Relaxed point defects in Ba2In5P5 (Pnma)

Each is one defect in a periodic cell, named by the atoms that it adds and removes. Nearby atoms may have rearranged, and its site needn't be the most stable one. Unless it was free, the lattice is the bulk crystal's, which may come from another functional.

P in place of one Ba atom (Ba23In60P61, charge -1), loosely relaxed in r2SCAN+rVV10:
144
Lattice="0 -12.5109 0 -17.3158 0 0 0 0 -17.5192" pbc="T T T"
P -15.322 -9.393 -17.341
P -15.304 -5.227 -17.323
P -15.304 -1.081 -17.288
In -5.701 -9.395 -17.067
In -5.716 -5.226 -17.061
In -5.71 -1.042 -17.055
P -7.197 -11.471 -16.513
In -2.969 -9.389 -16.495
P -7.195 -7.318 -16.523
In -2.99 -5.245 -16.482
P -7.191 -3.131 -16.516
In -2.977 -1.056 -16.481
Ba -16.961 -11.476 -15.37
Ba -16.97 -7.301 -15.392
Ba -16.976 -3.145 -15.373
P -12.076 -11.473 -15.348
In -13.667 -9.384 -15.33
P -12.075 -7.302 -15.346
In -13.668 -5.217 -15.309
P -12.06 -3.141 -15.332
In -13.648 -1.061 -15.297
Ba -9.377 -9.384 -15.24
Ba -9.364 -5.218 -15.247
Ba -9.368 -1.043 -15.23
In -5.92 -11.466 -14.222
P -1.816 -9.386 -14.178
In -5.92 -7.306 -14.228
P -1.818 -5.224 -14.172
In -5.917 -3.128 -14.225
P -1.817 -1.045 -14.168
In -3.235 -11.468 -13.608
In -3.236 -7.305 -13.606
In -3.232 -3.136 -13.611
P -15.424 -9.377 -13.422
P -15.422 -5.21 -13.388
P -15.421 -1.053 -13.408
P -6.782 -9.386 -12.918
P -6.789 -5.217 -12.936
P -6.777 -1.043 -12.92
In -11.917 -11.462 -12.67
In -11.89 -7.301 -12.68
In -11.898 -3.124 -12.671
In -14.607 -11.468 -12.084
P -10.481 -9.386 -12.123
In -14.576 -7.306 -12.083
P -10.483 -5.21 -12.128
In -14.583 -3.117 -12.057
P -10.489 -1.035 -12.117
P -3.452 -11.461 -10.97
In -5.03 -9.376 -10.984
Ba -0.721 -9.373 -11.01
P -3.452 -7.282 -10.969
In -5.046 -5.21 -10.997
Ba -0.706 -5.195 -11.007
P -3.456 -3.134 -10.974
In -5.029 -1.04 -10.981
Ba -0.724 -1.024 -10.995
Ba -8.323 -11.468 -10.902
Ba -8.329 -7.298 -10.914
Ba -8.327 -3.121 -10.915
P -15.857 -11.455 -9.829
In -11.65 -9.374 -9.793
P -15.828 -7.293 -9.798
In -11.64 -5.205 -9.801
P -15.845 -3.101 -9.773
In -11.657 -1.035 -9.786
In -14.384 -9.419 -9.21
In -14.372 -5.187 -9.214
In -14.39 -0.984 -9.188
P -6.671 -9.37 -8.984
P -6.693 -5.21 -8.998
P -6.667 -1.043 -8.979
P -10.628 -11.459 -8.576
P -10.628 -7.285 -8.586
P -10.627 -3.126 -8.581
In -2.951 -11.431 -8.301
In -2.936 -7.271 -8.307
In -2.955 -3.118 -8.317
In -5.676 -11.46 -7.755
P -1.481 -9.36 -7.807
In -5.669 -7.279 -7.76
In -5.679 -3.143 -7.757
P -1.539 -1.019 -7.806
P -1.435 -5.182 -7.733
Ba -8.993 -1.037 -6.653
In -12.267 -11.45 -6.56
P -13.801 -9.354 -6.593
Ba -8.991 -9.373 -6.65
In -12.261 -7.283 -6.573
P -13.853 -5.197 -6.575
Ba -8.985 -5.214 -6.641
In -12.26 -3.119 -6.567
P -13.786 -1.036 -6.568
Ba -16.576 -7.453 -6.53
Ba -16.631 -2.757 -6.387
In -2.699 -9.287 -5.54
In -2.708 -5.181 -5.465
In -2.76 -1.071 -5.525
P -6.84 -11.46 -5.425
P -6.802 -7.314 -5.42
P -6.826 -3.128 -5.425
In -5.38 -9.41 -4.868
In -5.399 -5.215 -4.872
In -5.432 -1.03 -4.863
P -17.136 -12.077 -4.798
P -10.51 -11.457 -4.623
P -10.513 -7.297 -4.62
P -10.507 -3.129 -4.62
P -1.868 -11.42 -4.271
P -1.877 -7.272 -4.142
P -1.909 -3.094 -4.123
In -14.097 -9.326 -4.007
In -14.05 -1.048 -3.956
In -14.071 -5.195 -3.95
P -15.481 -11.44 -3.459
P -15.495 -7.271 -3.37
In -11.414 -9.388 -3.339
In -11.386 -5.215 -3.324
P -15.457 -3.115 -3.327
In -11.368 -1.038 -3.333
Ba -7.959 -11.477 -2.309
Ba -7.94 -7.322 -2.316
Ba -7.946 -3.148 -2.312
In -3.591 -11.524 -2.167
P -5.18 -9.43 -2.21
Ba -0.319 -9.359 -2.163
In -3.636 -7.309 -2.229
P -5.246 -5.236 -2.201
Ba -0.331 -5.202 -2.162
In -3.659 -3.145 -2.214
P -5.232 -1.048 -2.199
Ba -0.312 -1.119 -2.045
In -14.327 -7.304 -1.061
In -14.371 -11.516 -0.997
P -10.15 -9.399 -1.043
P -10.099 -5.228 -1.032
In -14.304 -3.148 -1.026
P -10.116 -1.048 -1.03
In -11.613 -11.487 -0.481
In -11.603 -7.298 -0.487
In -11.581 -3.143 -0.479
P -1.953 -11.477 -0.198
P -1.99 -7.312 -0.225
P -2.028 -3.159 -0.197

P in place of one Ba atom (Ba23In60P61, charge -3), loosely relaxed in r2SCAN+rVV10:
144
Lattice="0 -12.5109 0 -17.3158 0 0 0 0 -17.5192" pbc="T T T"
P -15.351 -9.373 -17.319
P -15.334 -5.211 -17.32
P -15.346 -1.049 -17.328
In -5.743 -9.374 -17.052
In -5.745 -5.214 -17.054
In -5.741 -1.053 -17.055
In -2.985 -9.431 -16.551
In -2.983 -1.002 -16.551
P -7.23 -11.47 -16.474
P -7.244 -7.285 -16.471
In -2.997 -5.219 -16.534
P -7.241 -3.142 -16.471
Ba -17.016 -11.472 -15.41
Ba -17.017 -7.302 -15.404
Ba -17.016 -3.126 -15.406
P -12.111 -11.471 -15.336
In -13.702 -9.382 -15.309
P -12.112 -7.301 -15.318
In -13.705 -5.215 -15.299
P -12.112 -3.131 -15.319
In -13.702 -1.051 -15.315
Ba -9.374 -9.375 -15.223
Ba -9.393 -5.211 -15.231
Ba -9.374 -1.041 -15.223
In -5.938 -11.47 -14.213
P -1.849 -9.381 -14.195
In -5.945 -7.294 -14.214
P -1.846 -5.213 -14.199
In -5.945 -3.134 -14.213
P -1.849 -1.046 -14.193
In -3.251 -11.469 -13.625
In -3.255 -7.3 -13.626
In -3.256 -3.127 -13.626
P -15.46 -9.381 -13.403
P -15.458 -5.218 -13.372
P -15.458 -1.051 -13.405
P -6.787 -9.385 -12.9
P -6.798 -5.216 -12.899
P -6.786 -1.046 -12.897
In -11.935 -11.471 -12.666
In -11.914 -7.308 -12.662
In -11.915 -3.124 -12.663
In -14.626 -11.471 -12.071
P -10.496 -9.393 -12.111
In -14.602 -7.317 -12.06
P -10.501 -5.215 -12.118
In -14.602 -3.117 -12.063
P -10.499 -1.039 -12.109
P -3.454 -11.472 -10.981
In -5.024 -9.38 -10.98
Ba -0.729 -9.39 -11.008
P -3.441 -7.288 -10.978
In -5.033 -5.215 -10.989
Ba -0.716 -5.212 -11.005
P -3.439 -3.144 -10.976
In -5.022 -1.054 -10.977
Ba -0.729 -1.031 -11.009
Ba -8.321 -11.473 -10.888
Ba -8.324 -7.301 -10.901
Ba -8.325 -3.131 -10.902
P -15.85 -11.467 -9.798
In -11.641 -9.385 -9.767
P -15.836 -7.314 -9.762
In -11.642 -5.214 -9.782
P -15.835 -3.112 -9.767
In -11.642 -1.046 -9.765
In -14.373 -9.432 -9.165
In -14.377 -5.213 -9.186
In -14.375 -0.993 -9.167
P -6.664 -9.38 -8.981
P -6.674 -5.216 -8.992
P -6.663 -1.057 -8.979
P -10.611 -11.47 -8.555
P -10.604 -7.289 -8.577
P -10.604 -3.141 -8.573
In -2.963 -11.474 -8.317
In -2.935 -7.298 -8.296
In -2.937 -3.14 -8.295
P -1.528 -9.395 -7.835
P -1.527 -1.045 -7.836
In -5.676 -11.472 -7.742
In -5.658 -7.291 -7.749
P -1.416 -5.219 -7.722
In -5.658 -3.145 -7.747
P -13.738 -9.358 -6.555
Ba -8.973 -9.379 -6.623
In -12.221 -7.284 -6.55
P -13.829 -5.215 -6.563
Ba -8.935 -5.215 -6.631
P -13.746 -1.072 -6.554
Ba -8.972 -1.05 -6.624
In -12.246 -11.472 -6.524
In -12.224 -3.145 -6.547
Ba -16.608 -2.778 -6.457
Ba -16.607 -7.693 -6.442
In -2.669 -9.463 -5.473
In -2.716 -5.217 -5.467
In -2.664 -0.967 -5.47
P -6.843 -11.473 -5.429
P -6.784 -7.328 -5.428
P -6.789 -3.106 -5.425
P -16.697 -11.361 -5.282
In -5.407 -5.215 -4.862
In -5.366 -9.441 -4.82
In -5.366 -0.997 -4.826
P -10.483 -11.472 -4.595
P -10.466 -7.267 -4.608
P -10.463 -3.162 -4.608
P -1.412 -11.466 -4.408
P -1.93 -7.327 -4.14
P -1.925 -3.109 -4.144
In -13.995 -9.34 -3.94
In -14.081 -5.221 -3.946
In -14 -1.1 -3.94
P -15.338 -11.475 -3.505
P -15.475 -7.31 -3.354
P -15.479 -3.134 -3.359
In -11.326 -9.366 -3.312
In -11.393 -5.214 -3.301
In -11.329 -1.066 -3.312
In -3.655 -11.463 -2.478
Ba -7.886 -11.471 -2.266
Ba -7.954 -7.271 -2.311
Ba -7.954 -3.163 -2.301
Ba -0.34 -9.42 -2.239
In -3.711 -7.336 -2.227
P -5.254 -5.211 -2.199
Ba -0.372 -5.218 -2.187
In -3.707 -3.09 -2.231
P -5.399 -1.109 -2.156
Ba -0.342 -1.016 -2.23
P -5.41 -9.314 -2.149
In -14.362 -11.459 -0.987
P -10.124 -9.381 -0.99
In -14.342 -7.297 -1.036
P -10.147 -5.216 -0.989
In -14.341 -3.128 -1.04
P -10.127 -1.046 -0.992
In -11.602 -11.468 -0.473
In -11.62 -7.302 -0.457
In -11.62 -3.129 -0.458
P -1.962 -11.471 -0.247
P -2.023 -7.315 -0.245
P -2.024 -3.119 -0.244

P in place of one In atom (Ba24In59P61, charge +2), loosely relaxed in r2SCAN+rVV10:
144
Lattice="0 -12.5109 0 -17.3158 0 0 0 0 -17.5192" pbc="T T T"
P -15.091 -9.65 -17.465
P -15.093 -0.769 -17.462
P -15.287 -5.209 -17.345
In -5.705 -9.387 -17.045
In -5.707 -5.214 -17.05
In -5.703 -1.038 -17.045
P -7.193 -11.469 -16.497
In -2.986 -9.389 -16.477
P -7.19 -7.3 -16.506
In -2.984 -5.216 -16.482
P -7.188 -3.126 -16.503
In -2.984 -1.045 -16.477
Ba -17.003 -11.469 -15.384
Ba -16.99 -7.296 -15.404
Ba -16.99 -3.135 -15.404
P -12.018 -11.468 -15.344
In -13.603 -9.41 -15.313
P -12.074 -7.295 -15.334
In -13.668 -5.214 -15.318
P -12.076 -3.131 -15.334
In -13.602 -1.015 -15.314
Ba -9.316 -9.372 -15.192
Ba -9.346 -5.208 -15.223
Ba -9.32 -1.048 -15.196
In -5.922 -11.469 -14.201
P -1.815 -9.377 -14.166
In -5.925 -7.296 -14.204
P -1.81 -5.212 -14.176
In -5.926 -3.13 -14.2
P -1.814 -1.048 -14.166
In -3.234 -11.468 -13.603
In -3.238 -7.296 -13.604
In -3.238 -3.129 -13.603
P -15.424 -9.378 -13.48
P -15.424 -1.053 -13.481
P -15.446 -5.214 -13.423
P -6.782 -9.383 -12.897
P -6.79 -5.215 -12.898
P -6.783 -1.045 -12.895
In -11.908 -7.296 -12.664
In -11.908 -3.128 -12.665
In -11.912 -11.467 -12.617
In -14.623 -11.471 -12.144
P -10.5 -9.384 -12.096
In -14.603 -7.303 -12.109
P -10.5 -5.212 -12.1
In -14.602 -3.127 -12.109
P -10.501 -1.041 -12.096
P -3.446 -11.469 -10.953
In -5.032 -9.382 -10.968
Ba -0.77 -9.374 -11.027
P -3.447 -7.295 -10.953
In -5.04 -5.214 -10.967
Ba -0.744 -5.212 -11.03
P -3.446 -3.135 -10.952
In -5.031 -1.048 -10.967
Ba -0.771 -1.046 -11.026
Ba -8.322 -11.47 -10.885
Ba -8.331 -7.298 -10.881
Ba -8.333 -3.131 -10.883
P -15.868 -11.468 -9.837
In -11.648 -9.381 -9.767
P -15.867 -7.307 -9.814
In -11.656 -5.213 -9.779
P -15.868 -3.117 -9.816
In -11.648 -1.044 -9.767
In -14.39 -5.212 -9.26
In -14.385 -9.388 -9.247
In -14.385 -1.038 -9.245
P -6.672 -9.382 -8.964
P -6.678 -5.213 -8.958
P -6.671 -1.047 -8.963
P -10.676 -11.467 -8.544
P -10.689 -7.298 -8.538
P -10.689 -3.128 -8.539
In -2.976 -11.469 -8.287
In -2.972 -7.291 -8.287
In -2.972 -3.137 -8.285
In -5.7 -11.469 -7.734
P -1.484 -9.379 -7.75
In -5.697 -7.299 -7.729
P -1.477 -5.214 -7.74
In -5.697 -3.13 -7.728
P -1.484 -1.048 -7.749
Ba -16.649 -11.471 -6.591
Ba -9 -9.377 -6.63
P -13.917 -5.211 -6.574
Ba -9.005 -5.211 -6.617
Ba -9.001 -1.044 -6.629
In -12.311 -11.467 -6.541
P -13.936 -9.412 -6.528
Ba -16.622 -7.301 -6.496
In -12.336 -7.308 -6.538
Ba -16.625 -3.129 -6.497
In -12.336 -3.113 -6.538
P -13.939 -1.01 -6.528
P -6.839 -11.467 -5.409
In -2.72 -9.386 -5.442
P -6.836 -7.308 -5.402
In -2.742 -5.213 -5.447
P -6.836 -3.118 -5.4
In -2.721 -1.035 -5.442
In -5.428 -5.213 -4.851
In -5.411 -9.392 -4.85
In -5.413 -1.033 -4.85
P -10.541 -11.465 -4.626
P -10.57 -7.295 -4.62
P -10.572 -3.126 -4.619
P -1.782 -11.467 -4.151
P -1.88 -7.295 -4.138
P -1.883 -3.129 -4.14
In -14.077 -9.362 -3.868
In -14.111 -5.21 -3.937
In -14.076 -1.063 -3.867
In -11.383 -9.388 -3.329
P -15.525 -7.306 -3.345
In -11.418 -5.212 -3.303
P -15.527 -3.12 -3.346
In -11.384 -1.034 -3.329
P -15.297 -11.469 -2.878
Ba -7.907 -11.474 -2.285
Ba -7.926 -7.314 -2.284
Ba -7.923 -3.115 -2.277
In -3.602 -11.464 -2.215
P -5.205 -9.391 -2.194
In -3.636 -7.294 -2.216
P -5.23 -5.212 -2.191
In -3.637 -3.131 -2.215
P -5.202 -1.03 -2.193
Ba -0.374 -9.367 -2.12
Ba -0.36 -5.213 -2.132
Ba -0.378 -1.059 -2.123
In -14.24 -7.273 -1.117
In -14.244 -3.139 -1.116
P -10.166 -9.409 -1.016
P -10.093 -5.211 -1.034
P -10.168 -1.014 -1.017
P -14.271 -11.464 -0.939
In -11.603 -11.466 -0.413
In -11.554 -7.283 -0.442
In -11.559 -3.143 -0.444
P -1.991 -11.47 -0.194
P -1.998 -7.304 -0.196
P -1.996 -3.127 -0.197

P in place of one In atom (Ba24In59P61, charge -2), relaxed in r2SCAN+rVV10:
144
Lattice="0 -12.5109 0 -17.3158 0 0 0 0 -17.5192" pbc="T T T"
P -15.302 -9.378 -17.321
P -15.273 -5.207 -17.321
P -15.302 -1.029 -17.322
In -5.72 -9.377 -17.051
In -5.728 -5.211 -17.044
In -5.722 -1.041 -17.049
P -7.202 -11.464 -16.491
In -2.987 -9.38 -16.499
P -7.214 -7.298 -16.495
In -2.99 -5.213 -16.499
P -7.213 -3.124 -16.496
In -2.989 -1.044 -16.5
Ba -16.978 -11.464 -15.405
Ba -16.968 -7.288 -15.407
Ba -16.968 -3.125 -15.407
P -12.067 -11.461 -15.322
In -13.665 -9.381 -15.316
P -12.058 -7.306 -15.311
In -13.644 -5.21 -15.311
P -12.061 -3.112 -15.317
In -13.665 -1.032 -15.317
Ba -9.384 -9.382 -15.21
Ba -9.394 -5.207 -15.229
Ba -9.383 -1.025 -15.218
In -5.933 -11.465 -14.202
P -1.827 -9.373 -14.181
In -5.946 -7.299 -14.2
P -1.831 -5.209 -14.179
In -5.944 -3.125 -14.201
P -1.831 -1.041 -14.181
In -3.241 -11.461 -13.611
In -3.25 -7.294 -13.613
In -3.248 -3.126 -13.613
P -15.44 -9.376 -13.417
P -15.422 -5.208 -13.422
P -15.44 -1.037 -13.419
P -6.806 -9.387 -12.892
P -6.8 -5.212 -12.887
P -6.796 -1.038 -12.891
In -11.914 -11.459 -12.647
In -11.904 -7.317 -12.627
In -11.909 -3.105 -12.638
In -14.607 -11.462 -12.09
In -14.603 -7.294 -12.085
P -10.506 -5.208 -12.088
In -14.607 -3.12 -12.088
P -10.502 -9.403 -12.022
P -10.502 -1.016 -12.044
P -3.437 -11.462 -10.965
In -5.038 -9.382 -10.98
Ba -0.72 -9.362 -11.039
P -3.451 -7.299 -10.964
In -5.038 -5.211 -10.968
Ba -0.714 -5.196 -11.044
P -3.44 -3.131 -10.964
In -5.019 -1.045 -10.983
Ba -0.719 -1.033 -11.04
Ba -8.358 -7.297 -10.864
Ba -8.352 -3.122 -10.864
Ba -8.34 -11.478 -10.826
P -15.886 -11.451 -9.833
P -15.89 -7.273 -9.834
In -11.681 -5.198 -9.76
P -15.885 -3.107 -9.836
In -11.644 -1 -9.68
In -11.646 -9.421 -9.647
In -14.397 -9.375 -9.197
In -14.419 -5.186 -9.221
In -14.391 -1.005 -9.19
P -6.665 -9.384 -8.971
P -6.672 -5.214 -8.959
P -6.627 -1.054 -8.97
P -10.69 -7.274 -8.529
P -10.685 -3.124 -8.53
P -10.583 -11.485 -8.347
In -2.926 -11.462 -8.291
In -2.961 -7.324 -8.3
In -2.948 -3.127 -8.298
In -5.649 -11.464 -7.75
P -1.505 -5.238 -7.773
P -1.448 -9.382 -7.746
In -5.684 -7.303 -7.733
In -5.665 -3.141 -7.726
P -1.462 -1.045 -7.748
Ba -9.012 -9.362 -6.611
P -14.08 -9.254 -6.619
In -12.401 -7.322 -6.554
P -13.901 -5.196 -6.577
Ba -9.051 -5.212 -6.609
In -12.377 -3.032 -6.55
P -14.264 -1.291 -6.619
Ba -8.907 -1.096 -6.623
Ba -16.433 -11.476 -6.532
Ba -16.555 -7.267 -6.471
P -11.577 -11.878 -6.371
Ba -16.69 -3.21 -6.42
In -2.727 -5.226 -5.459
In -2.715 -1.036 -5.455
P -6.776 -11.46 -5.445
In -2.698 -9.373 -5.449
P -6.836 -7.3 -5.411
P -6.805 -3.159 -5.398
In -5.391 -9.374 -4.865
In -5.403 -1.051 -4.858
In -5.406 -5.236 -4.844
P -10.25 -11.473 -4.607
P -10.581 -7.285 -4.643
P -10.575 -3.129 -4.637
P -1.882 -11.464 -4.13
P -1.863 -7.287 -4.12
P -1.897 -3.137 -4.128
In -14.051 -0.965 -4.062
In -14.05 -9.433 -4.046
In -14.11 -5.196 -3.945
In -11.357 -9.429 -3.382
In -11.358 -1.001 -3.373
P -15.496 -11.461 -3.348
P -15.457 -7.318 -3.34
In -11.427 -5.207 -3.323
P -15.454 -3.08 -3.334
Ba -7.903 -11.47 -2.314
Ba -7.989 -7.312 -2.317
Ba -7.996 -3.119 -2.322
In -3.647 -11.464 -2.225
P -5.232 -9.371 -2.196
Ba -0.315 -9.376 -2.153
In -3.638 -7.288 -2.22
P -5.247 -5.216 -2.186
In -3.652 -3.136 -2.214
P -5.235 -1.047 -2.193
Ba -0.321 -1.038 -2.155
Ba -0.286 -5.207 -2.139
In -14.325 -11.458 -1.056
In -14.31 -7.302 -1.051
P -10.111 -9.389 -1.033
P -10.122 -5.211 -1.029
In -14.315 -3.107 -1.044
P -10.114 -1.026 -1.033
In -11.6 -11.46 -0.485
In -11.589 -7.315 -0.481
In -11.592 -3.109 -0.482
P -2.009 -11.466 -0.211
P -2 -7.293 -0.211
P -2.002 -3.129 -0.214

P in place of one In atom (Ba24In59P61, charge +1, atomic moments summing to 0.5 μB), loosely relaxed in r2SCAN+rVV10:
144
Lattice="0 -12.5109 0 -17.3158 0 0 0 0 -17.5192" pbc="T T T"
P -15.154 -9.587 -17.451
P -15.158 -0.833 -17.448
P -15.286 -5.211 -17.33
In -5.706 -9.384 -17.052
In -5.705 -5.215 -17.049
In -5.704 -1.041 -17.049
P -7.186 -11.469 -16.498
In -2.983 -9.388 -16.481
P -7.189 -7.299 -16.506
In -2.977 -5.217 -16.486
P -7.186 -3.128 -16.499
In -2.981 -1.046 -16.482
Ba -16.993 -11.472 -15.388
Ba -16.977 -7.298 -15.406
Ba -16.978 -3.132 -15.408
P -12.038 -11.468 -15.346
In -13.625 -9.413 -15.326
P -12.078 -7.303 -15.339
In -13.662 -5.214 -15.315
P -12.081 -3.123 -15.34
In -13.625 -1.013 -15.328
Ba -9.341 -9.378 -15.222
Ba -9.357 -5.209 -15.233
Ba -9.345 -1.042 -15.224
In -5.923 -11.468 -14.202
P -1.816 -9.377 -14.167
In -5.926 -7.296 -14.206
P -1.807 -5.211 -14.176
In -5.926 -3.129 -14.2
P -1.817 -1.046 -14.167
In -3.234 -11.468 -13.605
In -3.235 -7.294 -13.607
In -3.235 -3.131 -13.605
P -15.427 -9.383 -13.46
P -15.425 -1.05 -13.461
P -15.437 -5.216 -13.414
P -6.783 -9.383 -12.897
P -6.789 -5.215 -12.896
P -6.782 -1.044 -12.895
In -11.899 -11.466 -12.655
In -11.903 -7.303 -12.673
In -11.904 -3.122 -12.675
In -14.605 -11.472 -12.121
P -10.491 -9.383 -12.091
In -14.598 -7.308 -12.103
P -10.501 -5.212 -12.106
In -14.597 -3.126 -12.103
P -10.493 -1.042 -12.096
P -3.445 -11.469 -10.954
In -5.031 -9.382 -10.971
Ba -0.758 -9.379 -11.032
P -3.445 -7.296 -10.954
In -5.037 -5.213 -10.969
Ba -0.737 -5.212 -11.036
P -3.444 -3.134 -10.953
In -5.03 -1.047 -10.969
Ba -0.759 -1.043 -11.031
Ba -8.327 -11.471 -10.886
Ba -8.336 -7.297 -10.884
Ba -8.336 -3.13 -10.885
P -15.875 -11.467 -9.819
In -11.654 -9.384 -9.775
P -15.869 -7.306 -9.81
In -11.661 -5.21 -9.785
P -15.869 -3.118 -9.81
In -11.654 -1.039 -9.778
In -14.394 -5.213 -9.253
In -14.388 -9.39 -9.234
In -14.388 -1.035 -9.233
P -6.67 -9.382 -8.965
P -6.674 -5.213 -8.959
P -6.668 -1.046 -8.962
P -10.679 -11.468 -8.544
P -10.699 -7.296 -8.54
P -10.698 -3.126 -8.54
In -2.969 -11.468 -8.289
In -2.964 -7.293 -8.29
In -2.965 -3.135 -8.288
In -5.696 -11.469 -7.732
P -1.478 -9.381 -7.748
In -5.692 -7.298 -7.73
P -1.472 -5.214 -7.745
In -5.692 -3.13 -7.727
P -1.479 -1.046 -7.748
Ba -9.001 -9.377 -6.627
P -13.923 -5.211 -6.568
Ba -9.007 -5.211 -6.62
Ba -9.001 -1.044 -6.626
Ba -16.64 -11.471 -6.546
In -12.318 -11.465 -6.54
P -13.942 -9.41 -6.521
Ba -16.618 -7.3 -6.482
In -12.342 -7.309 -6.533
Ba -16.621 -3.129 -6.484
In -12.342 -3.113 -6.534
P -13.943 -1.01 -6.521
In -2.737 -5.211 -5.45
P -6.836 -11.467 -5.409
In -2.724 -9.383 -5.444
P -6.832 -7.304 -5.405
P -6.834 -3.123 -5.402
In -2.727 -1.037 -5.445
In -5.415 -9.389 -4.846
In -5.423 -5.213 -4.846
In -5.417 -1.037 -4.845
P -10.54 -11.465 -4.637
P -10.564 -7.293 -4.629
P -10.565 -3.128 -4.631
P -1.805 -11.467 -4.151
P -1.874 -7.294 -4.141
P -1.876 -3.128 -4.142
In -14.1 -5.209 -3.922
In -14.061 -9.367 -3.842
In -14.064 -1.056 -3.841
In -11.361 -9.388 -3.32
P -15.508 -7.305 -3.338
In -11.407 -5.211 -3.307
P -15.512 -3.119 -3.338
In -11.363 -1.036 -3.323
P -15.334 -11.466 -2.927
Ba -7.919 -11.473 -2.279
Ba -7.923 -7.297 -2.289
Ba -7.915 -3.13 -2.275
In -3.606 -11.465 -2.218
P -5.199 -9.387 -2.196
In -3.626 -7.295 -2.213
P -5.215 -5.214 -2.192
In -3.63 -3.132 -2.215
P -5.198 -1.035 -2.194
Ba -0.356 -9.366 -2.117
Ba -0.34 -5.214 -2.124
Ba -0.359 -1.056 -2.122
In -14.27 -7.285 -1.074
In -14.275 -3.13 -1.073
P -10.11 -9.394 -1.028
P -10.1 -5.212 -1.034
P -10.114 -1.033 -1.035
P -14.353 -11.464 -0.933
In -11.633 -11.469 -0.469
In -11.558 -7.301 -0.462
In -11.562 -3.127 -0.466
P -1.992 -11.47 -0.196
P -1.992 -7.304 -0.195
P -1.994 -3.129 -0.198

P in place of one In atom (Ba24In59P61, charge -1, atomic moments summing to 0.5 μB), loosely relaxed in r2SCAN+rVV10:
144
Lattice="0 -12.5109 0 -17.3158 0 0 0 0 -17.5192" pbc="T T T"
P -15.302 -9.377 -17.328
P -15.275 -5.21 -17.324
P -15.303 -1.029 -17.322
In -5.717 -9.375 -17.041
In -5.723 -5.211 -17.037
In -5.717 -1.04 -17.04
P -7.2 -11.464 -16.489
In -2.983 -9.381 -16.486
P -7.21 -7.296 -16.489
In -2.986 -5.215 -16.484
P -7.207 -3.122 -16.488
In -2.983 -1.046 -16.486
Ba -16.975 -11.465 -15.398
Ba -16.966 -7.291 -15.4
Ba -16.966 -3.128 -15.397
P -12.066 -11.46 -15.332
In -13.663 -9.378 -15.321
P -12.058 -7.302 -15.331
In -13.643 -5.207 -15.314
P -12.058 -3.108 -15.326
In -13.663 -1.031 -15.319
Ba -9.378 -9.379 -15.224
Ba -9.388 -5.202 -15.237
Ba -9.384 -1.022 -15.228
In -5.927 -11.468 -14.197
P -1.822 -9.377 -14.169
In -5.936 -7.298 -14.196
P -1.823 -5.213 -14.167
In -5.934 -3.126 -14.195
P -1.824 -1.043 -14.169
In -3.235 -11.466 -13.603
In -3.242 -7.298 -13.604
In -3.239 -3.129 -13.604
P -15.43 -9.377 -13.414
P -15.412 -5.214 -13.413
P -15.431 -1.036 -13.414
P -6.791 -9.388 -12.888
P -6.787 -5.212 -12.883
P -6.787 -1.042 -12.885
In -11.906 -11.453 -12.662
In -11.89 -7.301 -12.655
In -11.901 -3.097 -12.651
In -14.596 -11.464 -12.091
P -10.486 -9.392 -12.052
In -14.584 -7.303 -12.088
P -10.492 -5.2 -12.103
In -14.597 -3.121 -12.089
P -10.495 -1.008 -12.043
P -3.432 -11.473 -10.952
In -5.024 -9.387 -10.974
Ba -0.724 -9.374 -11.034
P -3.44 -7.305 -10.952
In -5.027 -5.216 -10.962
Ba -0.712 -5.21 -11.031
P -3.435 -3.134 -10.952
In -5.019 -1.049 -10.969
Ba -0.717 -1.04 -11.034
Ba -8.317 -11.467 -10.852
Ba -8.336 -7.291 -10.874
Ba -8.344 -3.125 -10.869
P -15.873 -11.454 -9.824
P -15.856 -7.294 -9.814
In -11.672 -5.188 -9.785
P -15.876 -3.115 -9.835
In -11.647 -9.368 -9.715
In -11.666 -0.992 -9.702
In -14.383 -9.393 -9.195
In -14.405 -5.185 -9.23
In -14.4 -1.013 -9.18
P -6.656 -9.385 -8.967
P -6.666 -5.215 -8.955
P -6.645 -1.053 -8.957
P -10.669 -7.261 -8.553
P -10.699 -3.11 -8.535
P -10.606 -11.424 -8.382
In -2.935 -11.486 -8.28
In -2.956 -7.343 -8.288
In -2.947 -3.153 -8.288
P -1.493 -5.267 -7.754
In -5.663 -11.468 -7.733
P -1.451 -9.408 -7.734
In -5.679 -7.302 -7.727
In -5.669 -3.14 -7.72
P -1.47 -1.069 -7.734
P -13.844 -9.444 -6.603
Ba -8.975 -9.33 -6.624
In -12.344 -7.334 -6.56
P -13.911 -5.257 -6.583
Ba -9.037 -5.198 -6.621
In -12.409 -3.095 -6.564
P -14.277 -1.336 -6.612
Ba -8.962 -1.082 -6.626
P -11.737 -11.61 -6.451
Ba -16.48 -11.533 -6.527
Ba -16.524 -7.329 -6.507
Ba -16.716 -3.245 -6.4
P -6.81 -11.465 -5.422
In -2.71 -9.387 -5.44
P -6.83 -7.291 -5.406
In -2.734 -5.24 -5.449
P -6.828 -3.144 -5.399
In -2.728 -1.046 -5.443
In -5.404 -9.377 -4.85
In -5.414 -5.219 -4.838
In -5.416 -1.048 -4.849
P -10.387 -11.398 -4.692
P -10.592 -3.105 -4.664
P -10.559 -7.26 -4.638
P -1.886 -11.475 -4.124
P -1.873 -7.301 -4.119
P -1.903 -3.145 -4.123
In -14.077 -0.979 -4.06
In -14.079 -9.417 -4.012
In -14.105 -5.196 -3.944
P -15.504 -11.459 -3.354
In -11.394 -9.349 -3.354
P -15.471 -7.314 -3.364
In -11.392 -0.983 -3.394
In -11.42 -5.183 -3.328
P -15.462 -3.092 -3.331
Ba -7.904 -11.458 -2.296
Ba -7.969 -7.297 -2.302
Ba -7.971 -3.118 -2.297
In -3.648 -11.469 -2.214
P -5.234 -9.375 -2.188
In -3.642 -7.291 -2.209
P -5.247 -5.213 -2.181
In -3.653 -3.135 -2.205
P -5.24 -1.046 -2.186
Ba -0.331 -9.381 -2.143
Ba -0.304 -5.213 -2.133
Ba -0.329 -1.044 -2.143
In -14.332 -11.461 -1.058
P -10.114 -9.384 -1.051
In -14.316 -7.302 -1.058
P -10.119 -1.011 -1.078
P -10.122 -5.196 -1.039
In -14.32 -3.108 -1.04
In -11.605 -11.455 -0.494
In -11.589 -7.294 -0.489
In -11.593 -3.095 -0.493
P -2.011 -11.467 -0.202
P -2.003 -7.295 -0.202
P -2.006 -3.132 -0.204
